Relaxed crystal structures

BaGeSi3O9 (P-6c2), relaxed in r2SCAN:
{"group": "P-6c2", "cell": {"a": 6.599, "c": 9.572}, "sites": [["Ba", "2a", 0, 0, 0], ["Ge", "2c", "1/3", "2/3", 0], ["Si", "6k", 0.4529, 0.039, 0.25], ["O", "6k", 0.4075, 0.2635, 0.25], ["O", "12l", 0.1013, 0.4281, 0.1097]]}

Li4Ba3Cu2Ge2SiS12 (C2), relaxed in r2SCAN:
{"group": "C2", "cell": {"a": 10.961, "b": 6.239, "c": 15.68, "beta": 90.65}, "sites": [["Ba", "2a", 0, 0.432, 0], ["Ba", "4c", 0.2836, 0.2688, 0.3382], ["Si", "2b", 0, 0.2779, 0.5], ["Ge", "4c", 0.3581, 0.351, 0.8295], ["Cu", "4c", 0.1743, 0.7465, 0.4254], ["Li", "4c", 0.2962, 0.3649, 0.0902], ["Li", "4c", 0.0365, 0.3607, 0.7513], ["S", "4c", 0.2359, 0.724, 0.0569], ["S", "4c", 0.0235, 0.4859, 0.3937], ["S", "4c", 0.2459, 0.2719, 0.7143], ["S", "4c", 0.957, 0.7074, 0.1739], ["S", "4c", 0.1579, 0.0697, 0.5049], ["S", "4c", 0.8783, 0.2039, 0.8353]]}

Li3Ba3CuZnGe2SiS12 (P1), relaxed in r2SCAN:
{"group": "P1", "cell": {"a": 6.3, "b": 6.327, "c": 15.69, "alpha": 89.58, "beta": 90.45, "gamma": 120.72}, "sites": [["Ba", "1a", 0.432, 0.432, 0], ["Ba", "1a", 0.5519, 0.9931, 0.3391], ["Ba", "1a", 0.9811, 0.5621, 0.6829], ["Si", "1a", 0.2828, 0.2862, 0.5067], ["Ge", "1a", 0.7257, 1.0059, 0.8389], ["Ge", "1a", 0.9905, 0.7126, 0.1762], ["Li", "1a", 0.6565, 0.0677, 0.0932], ["Li", "1a", 0.0705, 0.6664, 0.9181], ["Li", "1a", 0.3173, 0.4012, 0.2503], ["Cu", "1a", 0.9161, 0.5749, 0.4313], ["Zn", "1a", 0.5785, 0.9186, 0.5882], ["S", "1a", 0.9615, 0.4881, 0.0657], ["S", "1a", 0.4881, 0.9646, 0.9492], ["S", "1a", 0.5054, 0.4664, 0.3992], ["S", "1a", 0.458, 0.5068, 0.6148], ["S", "1a", 0.5247, 0.0361, 0.7223], ["S", "1a", 0.0262, 0.526, 0.2934], ["S", "1a", 0.6617, 0.7531, 0.1798], ["S", "1a", 0.7578, 0.6778, 0.8375], ["S", "1a", 0.2267, 0.9161, 0.5128], ["S", "1a", 0.9115, 0.2314, 0.5014], ["S", "1a", 0.089, 0.3399, 0.8419], ["S", "1a", 0.3232, 0.0849, 0.1706]]}

Li2Ba3Cu2MgGe2SiS12 (P1), relaxed in r2SCAN:
{"group": "P1", "cell": {"a": 6.264, "b": 6.298, "c": 15.753, "alpha": 90.37, "beta": 89.78, "gamma": 119.96}, "sites": [["Ba", "1a", 0.432, 0.432, 0], ["Ba", "1a", 0.5545, 0.998, 0.3333], ["Ba", "1a", 0.9856, 0.5563, 0.6842], ["Si", "1a", 0.286, 0.2813, 0.501], ["Ge", "1a", 0.7279, 0.0043, 0.8393], ["Ge", "1a", 0.9942, 0.7129, 0.1745], ["Li", "1a", 0.6603, 0.0726, 0.0945], ["Li", "1a", 0.076, 0.6694, 0.9169], ["Cu", "1a", 0.3365, 0.413, 0.2527], ["Cu", "1a", 0.9237, 0.5758, 0.423], ["Mg", "1a", 0.5863, 0.9109, 0.5808], ["S", "1a", 0.2227, 0.9084, 0.5057], ["S", "1a", 0.922, 0.2405, 0.4945], ["S", "1a", 0.5119, 0.4715, 0.3947], ["S", "1a", 0.0366, 0.5153, 0.2865], ["S", "1a", 0.4553, 0.4831, 0.6117], ["S", "1a", 0.5321, 0.03, 0.7228], ["S", "1a", 0.6549, 0.7426, 0.1802], ["S", "1a", 0.3153, 0.0954, 0.1727], ["S", "1a", 0.9633, 0.4917, 0.0621], ["S", "1a", 0.4911, 0.9646, 0.9508], ["S", "1a", 0.7595, 0.6736, 0.8379], ["S", "1a", 0.0915, 0.3345, 0.8418]]}

Li7Ba6Cu3MgGe4Si2S24 (P1), relaxed in r2SCAN:
{"group": "P1", "cell": {"a": 6.299, "b": 6.29, "c": 31.514, "alpha": 90.01, "beta": 89.86, "gamma": 119.99}, "sites": [["Ba", "1a", 0.432, 0.432, 0], ["Ba", "1a", 0.5481, -0.0067, 0.1695], ["Ba", "1a", -0.016, 0.5494, 0.3383], ["Ba", "1a", 0.4263, 0.4325, 0.5064], ["Ba", "1a", 0.5655, 1.0057, 0.666], ["Ba", "1a", 0.9926, 0.5631, 0.8423], ["Ge", "1a", -0.011, 0.7111, 0.0863], ["Ge", "1a", 0.2676, 0.2726, 0.2549], ["Ge", "1a", 0.7054, -0.0083, 0.4241], ["Ge", "1a", 0.7281, 0.0035, 0.9188], ["Si", "1a", -0.0046, 0.7111, 0.5882], ["Si", "1a", 0.2913, 0.2864, 0.7488], ["Li", "1a", 0.6575, 0.0688, 0.0459], ["Li", "1a", 0.3148, 0.401, 0.1243], ["Li", "1a", 0.9084, 0.5839, 0.2153], ["Li", "1a", 0.5768, 0.9102, 0.2938], ["Li", "1a", 0.394, 0.3221, 0.3839], ["Li", "1a", 0.0647, 0.6608, 0.4626], ["Li", "1a", 0.0715, 0.665, 0.9584], ["Cu", "1a", 0.6448, 0.0673, 0.5506], ["Cu", "1a", 0.3495, 0.4185, 0.6253], ["Cu", "1a", 0.9294, 0.5832, 0.7104], ["Mg", "1a", 0.592, 0.9183, 0.7895], ["S", "1a", 0.2294, 0.9139, 0.7511], ["S", "1a", 0.9295, 0.2462, 0.7455], ["S", "1a", 0.5185, 0.4766, 0.6952], ["S", "1a", 0.0456, 0.5287, 0.6417], ["S", "1a", 0.6788, 0.7588, 0.5899], ["S", "1a", 0.31, 0.0777, 0.5856], ["S", "1a", 0.9493, 0.4774, 0.5361], ["S", "1a", 0.483, 0.958, 0.4819], ["S", "1a", 0.0754, 0.3216, 0.4262], ["S", "1a", 0.7471, 0.6621, 0.4215], ["S", "1a", 0.5131, 0.0226, 0.3681], ["S", "1a", 0.454, 0.4935, 0.3121], ["S", "1a", 0.2264, 0.9015, 0.2579], ["S", "1a", 0.8965, 0.231, 0.2529], ["S", "1a", 0.4898, 0.4616, 0.1985], ["S", "1a", 0.0226, 0.5251, 0.1436], ["S", "1a", 0.6597, 0.7527, 0.0887], ["S", "1a", 0.319, 0.082, 0.0838], ["S", "1a", 0.9585, 0.4874, 0.0304], ["S", "1a", 0.4883, 0.9632, 0.9734], ["S", "1a", 0.0911, 0.3328, 0.92], ["S", "1a", 0.7576, 0.6712, 0.9178], ["S", "1a", 0.5383, 0.0348, 0.8597], ["S", "1a", 0.4626, 0.4882, 0.8036]]}

Li2BaGeS4 (I-42m), relaxed in PBE0:
{"group": "I-42m", "cell": {"a": 6.642, "c": 8.156}, "sites": [["Ba", "2a", 0, 0, 0], ["Ge", "2b", 0, 0, 0.5], ["Li", "4d", 0, 0.5, 0.25], ["S", "8i", 0.1915, 0.1915, 0.3413]]}

Li5Ba6Cu5MgGe4Si2S24 (P1), relaxed in r2SCAN:
{"group": "P1", "cell": {"a": 6.253, "b": 6.279, "c": 31.382, "alpha": 90.33, "beta": 89.91, "gamma": 119.85}, "sites": [["Ba", "1a", 0.432, 0.432, 0], ["Ba", "1a", 0.5518, 0.9995, 0.1705], ["Ba", "1a", 0.9905, 0.5576, 0.3398], ["Ba", "1a", 0.4196, 0.4169, 0.5035], ["Ba", "1a", 0.5563, -0.0067, 0.6638], ["Ba", "1a", 0.9888, 0.5563, 0.8412], ["Ge", "1a", 0.9908, 0.7142, 0.0868], ["Ge", "1a", 0.2722, 0.2794, 0.257], ["Ge", "1a", 0.7011, 0.9878, 0.4232], ["Ge", "1a", 0.7264, 0.0003, 0.9181], ["Si", "1a", 0.9858, 0.698, 0.585], ["Si", "1a", 0.2846, 0.2779, 0.7469], ["Li", "1a", 0.6592, 0.0705, 0.0461], ["Li", "1a", 0.3186, 0.4056, 0.1254], ["Li", "1a", 0.9135, 0.59, 0.2165], ["Li", "1a", 0.581, 0.919, 0.2953], ["Li", "1a", 0.0707, 0.6625, 0.9579], ["Cu", "1a", 0.4101, 0.3386, 0.3848], ["Cu", "1a", 0.0571, 0.6352, 0.4612], ["Cu", "1a", 0.6315, 0.0508, 0.5477], ["Cu", "1a", 0.3381, 0.4053, 0.6227], ["Cu", "1a", 0.9219, 0.5743, 0.7081], ["Mg", "1a", 0.5868, 0.9111, 0.7879], ["S", "1a", 0.2218, 0.9049, 0.7492], ["S", "1a", 0.9213, 0.2388, 0.7437], ["S", "1a", 0.5094, 0.466, 0.693], ["S", "1a", 0.034, 0.5147, 0.6387], ["S", "1a", 0.6674, 0.745, 0.5871], ["S", "1a", 0.2999, 0.0648, 0.5833], ["S", "1a", 0.9416, 0.4625, 0.5322], ["S", "1a", 0.4586, 0.9381, 0.4795], ["S", "1a", 0.0809, 0.3191, 0.4241], ["S", "1a", 0.7533, 0.6583, 0.4217], ["S", "1a", 0.5054, 0.0345, 0.3684], ["S", "1a", 0.4611, 0.5026, 0.3151], ["S", "1a", 0.231, 0.9085, 0.259], ["S", "1a", 0.8992, 0.2377, 0.2543], ["S", "1a", 0.4944, 0.4704, 0.2006], ["S", "1a", 0.025, 0.5298, 0.1444], ["S", "1a", 0.6591, 0.7552, 0.0892], ["S", "1a", 0.3209, 0.0857, 0.0843], ["S", "1a", 0.9599, 0.4889, 0.0305], ["S", "1a", 0.4879, 0.9629, 0.9731], ["S", "1a", 0.0912, 0.3292, 0.9193], ["S", "1a", 0.7548, 0.6668, 0.9171], ["S", "1a", 0.5339, 0.029, 0.8587], ["S", "1a", 0.4588, 0.4814, 0.8019]]}

BaCu2GeSe4 (P3121), relaxed in r2SCAN:
{"group": "P3_121", "cell": {"a": 6.534, "c": 16.246}, "sites": [["Ba", "3a", 0.5525, 0, "1/3"], ["Ge", "3b", 0.7136, 0, "5/6"], ["Cu", "6c", 0.6442, 0.0756, 0.0885], ["Se", "6c", 0.9601, 0.4685, 0.0518], ["Se", "6c", 0.6656, 0.7698, 0.1695]]}

Li5Ba6Cu5MgGe4Si2S24 (P1), relaxed in r2SCAN:
{"group": "P1", "cell": {"a": 12.576, "b": 6.28, "c": 15.676, "alpha": 90.06, "beta": 89.62, "gamma": 119.88}, "sites": [["Ba", "1a", 0.216, 0.432, 0], ["Ba", "1a", 0.7179, 0.4369, 0.0051], ["Ba", "1a", 0.2797, 1.0079, 0.3284], ["Ba", "1a", 0.7824, 1.0024, 0.3358], ["Ba", "1a", 0.499, 0.5689, 0.6807], ["Ba", "1a", 1.0029, 0.5523, 0.6799], ["Si", "1a", 0.1433, 0.2893, 0.498], ["Si", "1a", 0.645, 0.2822, 0.5061], ["Ge", "1a", 0.3609, -0.0034, 0.8417], ["Ge", "1a", 0.8588, -0.0005, 0.8429], ["Ge", "1a", 0.4955, 0.7103, 0.1692], ["Ge", "1a", 0.996, 0.7142, 0.168], ["Cu", "1a", 0.3176, 0.0641, 0.089], ["Cu", "1a", 0.8236, 0.0705, 0.0909], ["Cu", "1a", 0.1683, 0.4216, 0.2414], ["Cu", "1a", 0.0318, 0.6397, 0.918], ["Cu", "1a", 0.5366, 0.6575, 0.924], ["Li", "1a", 0.6625, 0.4088, 0.2469], ["Li", "1a", 0.4573, 0.6012, 0.428], ["Li", "1a", 0.9631, 0.5878, 0.4267], ["Li", "1a", 0.7966, 0.9178, 0.5833], ["Li", "1a", 0.7044, 0.3271, 0.7662], ["Mg", "1a", 0.3003, 0.9254, 0.5802], ["S", "1a", 0.4751, 0.4645, 0.0604], ["S", "1a", 0.9758, 0.4725, 0.0577], ["S", "1a", 0.2327, 0.9512, 0.9496], ["S", "1a", 0.7359, 0.9557, 0.9538], ["S", "1a", 0.2464, 0.4667, 0.3865], ["S", "1a", 0.7502, 0.4655, 0.3958], ["S", "1a", 0.239, 0.4986, 0.6062], ["S", "1a", 0.731, 0.4928, 0.6157], ["S", "1a", 0.2708, 0.0338, 0.7243], ["S", "1a", 0.7654, 0.0305, 0.7274], ["S", "1a", 0.0195, 0.5225, 0.2803], ["S", "1a", 0.5162, 0.5348, 0.2857], ["S", "1a", 0.3308, 0.7626, 0.17], ["S", "1a", 0.8335, 0.7695, 0.1721], ["S", "1a", 0.3927, 0.682, 0.8431], ["S", "1a", 0.8846, 0.6708, 0.8395], ["S", "1a", 0.124, 0.9275, 0.5073], ["S", "1a", 0.6199, 0.9218, 0.5116], ["S", "1a", 0.4648, 0.2463, 0.4964], ["S", "1a", 0.9635, 0.2394, 0.4991], ["S", "1a", 0.0422, 0.3278, 0.8458], ["S", "1a", 0.5428, 0.3399, 0.848], ["S", "1a", 0.1611, 0.0943, 0.1651], ["S", "1a", 0.6626, 0.0816, 0.1645]]}

Li5Ba6Cu5MgGe4Si2S24 (P2), relaxed in r2SCAN:
{"group": "P2", "cell": {"a": 6.46, "b": 24.474, "c": 6.761, "beta": 90.04}, "sites": [["Ba", "1a", 0, 0, 0], ["Ba", "1d", 0.5, 0.1663, 0.5], ["Ba", "1a", 0, 0.3304, 0], ["Ba", "1d", 0.5, 0.4967, 0.5], ["Ba", "1a", 0, 0.6644, 0], ["Ba", "1d", 0.5, 0.8314, 0.5], ["Ge", "1d", 0.5, -0.0012, 0.5], ["Si", "1a", 0, 0.1653, 0], ["Si", "1d", 0.5, 0.331, 0.5], ["Ge", "1a", 0, 0.4968, 0], ["Ge", "1d", 0.5, 0.6634, 0.5], ["Ge", "1a", 0, 0.8321, 0], ["Mg", "1b", 0, 0.0795, 0.5], ["Li", "1b", 0, 0.2491, 0.5], ["Li", "1c", 0.5, 0.2467, 0], ["Li", "1b", 0, 0.4099, 0.5], ["Li", "1c", 0.5, 0.4167, 0], ["Li", "1b", 0, 0.5866, 0.5], ["Cu", "1c", 0.5, 0.5778, 0], ["Cu", "1b", 0, 0.7278, 0.5], ["Cu", "1c", 0.5, 0.7762, 0], ["Cu", "1b", 0, 0.9345, 0.5], ["Cu", "1c", 0.5, 0.8883, 0], ["S", "2e", 0.7123, 0.9448, 0.675], ["S", "2e", 0.6918, 0.0521, 0.311], ["S", "2e", 0.1774, 0.115, 0.1964], ["S", "2e", 0.1923, 0.216, 0.8213], ["S", "2e", 0.6901, 0.2804, 0.6819], ["S", "2e", 0.687, 0.3813, 0.3141], ["S", "2e", 0.1894, 0.4439, 0.1941], ["S", "2e", 0.2066, 0.5505, 0.8206], ["S", "2e", 0.6798, 0.6107, 0.7052], ["S", "2e", 0.7139, 0.7177, 0.3284], ["S", "2e", 0.2087, 0.7779, 0.1758], ["S", "2e", 0.2078, 0.8859, 0.8222]]}

Li5Ba6Cu5CdGe4Si2S24 (P1), relaxed in r2SCAN:
{"group": "P1", "cell": {"a": 6.258, "b": 6.289, "c": 31.389, "alpha": 90.37, "beta": 89.84, "gamma": 119.87}, "sites": [["Ba", "1a", 0.432, 0.432, 0], ["Ba", "1a", 0.5505, 0.9996, 0.1705], ["Ba", "1a", 0.9882, 0.558, 0.3396], ["Ba", "1a", 0.4157, 0.4167, 0.5032], ["Ba", "1a", 0.55, -0.0095, 0.664], ["Ba", "1a", 0.9875, 0.5515, 0.8403], ["Ge", "1a", 0.9904, 0.7147, 0.0867], ["Ge", "1a", 0.2705, 0.2798, 0.2568], ["Ge", "1a", 0.6981, 0.988, 0.4229], ["Ge", "1a", 0.7259, 0.0003, 0.9189], ["Si", "1a", 0.9817, 0.698, 0.5843], ["Si", "1a", 0.2795, 0.2752, 0.7459], ["Li", "1a", 0.6606, 0.0724, 0.0467], ["Li", "1a", 0.3181, 0.406, 0.1255], ["Li", "1a", 0.9121, 0.5901, 0.2164], ["Li", "1a", 0.579, 0.9195, 0.2951], ["Li", "1a", 0.0713, 0.6639, 0.9575], ["Cu", "1a", 0.4077, 0.3391, 0.3845], ["Cu", "1a", 0.0539, 0.6353, 0.4607], ["Cu", "1a", 0.6278, 0.0511, 0.5473], ["Cu", "1a", 0.334, 0.4053, 0.6219], ["Cu", "1a", 0.9163, 0.5793, 0.7061], ["Cd", "1a", 0.5961, 0.9104, 0.7891], ["S", "1a", 0.2069, 0.9018, 0.7481], ["S", "1a", 0.9232, 0.2503, 0.7422], ["S", "1a", 0.5045, 0.4654, 0.6922], ["S", "1a", 0.0284, 0.5124, 0.6377], ["S", "1a", 0.664, 0.7458, 0.5867], ["S", "1a", 0.2966, 0.0641, 0.583], ["S", "1a", 0.9372, 0.4628, 0.5315], ["S", "1a", 0.4551, 0.938, 0.4791], ["S", "1a", 0.0779, 0.3191, 0.4237], ["S", "1a", 0.7501, 0.6587, 0.4214], ["S", "1a", 0.5029, 0.0351, 0.3681], ["S", "1a", 0.459, 0.5031, 0.3149], ["S", "1a", 0.229, 0.9092, 0.2588], ["S", "1a", 0.8978, 0.2381, 0.2541], ["S", "1a", 0.4932, 0.4706, 0.2004], ["S", "1a", 0.0241, 0.5298, 0.1442], ["S", "1a", 0.6585, 0.755, 0.0892], ["S", "1a", 0.32, 0.0861, 0.0844], ["S", "1a", 0.9595, 0.4902, 0.0304], ["S", "1a", 0.4887, 0.9615, 0.9741], ["S", "1a", 0.0905, 0.3291, 0.9192], ["S", "1a", 0.7547, 0.6679, 0.9164], ["S", "1a", 0.5215, 0.0321, 0.8615], ["S", "1a", 0.453, 0.4636, 0.8022]]}

Li7Ba6Cu3MgGe4Si2S24 (P1), relaxed in r2SCAN:
{"group": "P1", "cell": {"a": 12.607, "b": 6.332, "c": 15.734, "alpha": 90.09, "beta": 90.02, "gamma": 120.05}, "sites": [["Ba", "1a", 0.216, 0.432, 0], ["Ba", "1a", 0.7124, 0.4272, 0.0078], ["Ba", "1a", 0.2753, -0.0006, 0.3317], ["Ba", "1a", 0.7728, -0.0072, 0.3416], ["Ba", "1a", 0.4938, 0.5615, 0.6834], ["Ba", "1a", -0.0024, 0.547, 0.6835], ["Si", "1a", 0.1378, 0.2826, 0.5029], ["Si", "1a", 0.6378, 0.2738, 0.5102], ["Ge", "1a", 0.3578, 0.9922, 0.843], ["Ge", "1a", 0.8528, 0.9944, 0.8452], ["Ge", "1a", 0.4914, 0.7094, 0.1714], ["Ge", "1a", 0.9918, 0.7078, 0.1719], ["Cu", "1a", 0.3165, 0.0625, 0.0891], ["Cu", "1a", 0.0291, 0.6423, 0.9203], ["Cu", "1a", 0.5321, 0.6504, 0.9249], ["Li", "1a", 0.8268, 0.0658, 0.0949], ["Li", "1a", 0.157, 0.4055, 0.2432], ["Li", "1a", 0.6546, 0.3985, 0.2514], ["Li", "1a", 0.4517, 0.5911, 0.4314], ["Li", "1a", 0.955, 0.5825, 0.4315], ["Li", "1a", 0.7914, 0.9113, 0.5865], ["Li", "1a", 0.7001, 0.322, 0.7687], ["Mg", "1a", 0.294, 0.9159, 0.5833], ["S", "1a", 0.4721, 0.4644, 0.0627], ["S", "1a", 0.9759, 0.4833, 0.0595], ["S", "1a", 0.2316, 0.9498, 0.9502], ["S", "1a", 0.7303, 0.9472, 0.9545], ["S", "1a", 0.2408, 0.4564, 0.3926], ["S", "1a", 0.7412, 0.4548, 0.4005], ["S", "1a", 0.2322, 0.4923, 0.6114], ["S", "1a", 0.725, 0.4866, 0.6192], ["S", "1a", 0.2666, 0.0283, 0.7264], ["S", "1a", 0.7606, 0.0262, 0.7293], ["S", "1a", 0.011, 0.5251, 0.2862], ["S", "1a", 0.5089, 0.5295, 0.2877], ["S", "1a", 0.3292, 0.7652, 0.1698], ["S", "1a", 0.8283, 0.7522, 0.1802], ["S", "1a", 0.3892, 0.6792, 0.8441], ["S", "1a", 0.8802, 0.6699, 0.8423], ["S", "1a", 0.1181, 0.9226, 0.5113], ["S", "1a", 0.6129, 0.9157, 0.5157], ["S", "1a", 0.4576, 0.2369, 0.5001], ["S", "1a", 0.9581, 0.2337, 0.5026], ["S", "1a", 0.0352, 0.3254, 0.85], ["S", "1a", 0.5392, 0.3351, 0.8502], ["S", "1a", 0.1581, 0.0781, 0.1636], ["S", "1a", 0.6577, 0.0774, 0.1697]]}

Li7Ba6Cu3MgGe4Si2S24 (P2), relaxed in r2SCAN:
{"group": "P2", "cell": {"a": 6.599, "b": 24.563, "c": 6.577, "beta": 89.98}, "sites": [["Ba", "1a", 0, 0, 0], ["Ba", "1d", 0.5, 0.1666, 0.5], ["Ba", "1a", 0, 0.3318, 0], ["Ba", "1d", 0.5, 0.4979, 0.5], ["Ba", "1a", 0, 0.6651, 0], ["Ba", "1d", 0.5, 0.8319, 0.5], ["Ge", "1d", 0.5, -0.0017, 0.5], ["Si", "1a", 0, 0.1678, 0], ["Si", "1d", 0.5, 0.332, 0.5], ["Ge", "1a", 0, 0.498, 0], ["Ge", "1d", 0.5, 0.665, 0.5], ["Ge", "1a", 0, 0.832, 0], ["Mg", "1b", 0, 0.0855, 0.5], ["Li", "1b", 0, 0.2497, 0.5], ["Li", "1c", 0.5, 0.2494, 0], ["Li", "1b", 0, 0.4126, 0.5], ["Li", "1c", 0.5, 0.4157, 0], ["Li", "1b", 0, 0.5833, 0.5], ["Li", "1c", 0.5, 0.7482, 0], ["Li", "1b", 0, 0.9131, 0.5], ["Cu", "1c", 0.5, 0.582, 0], ["Cu", "1b", 0, 0.7485, 0.5], ["Cu", "1c", 0.5, 0.9153, 0], ["S", "2e", 0.6807, 0.9454, 0.7062], ["S", "2e", 0.7026, 0.0515, 0.3189], ["S", "2e", 0.1789, 0.1173, 0.1936], ["S", "2e", 0.1892, 0.2179, 0.8159], ["S", "2e", 0.6872, 0.2814, 0.6851], ["S", "2e", 0.6853, 0.3823, 0.312], ["S", "2e", 0.1882, 0.4451, 0.1961], ["S", "2e", 0.2032, 0.5515, 0.8169], ["S", "2e", 0.6793, 0.6118, 0.7073], ["S", "2e", 0.7065, 0.7182, 0.3201], ["S", "2e", 0.18, 0.7788, 0.2063], ["S", "2e", 0.2057, 0.8852, 0.8196]]}
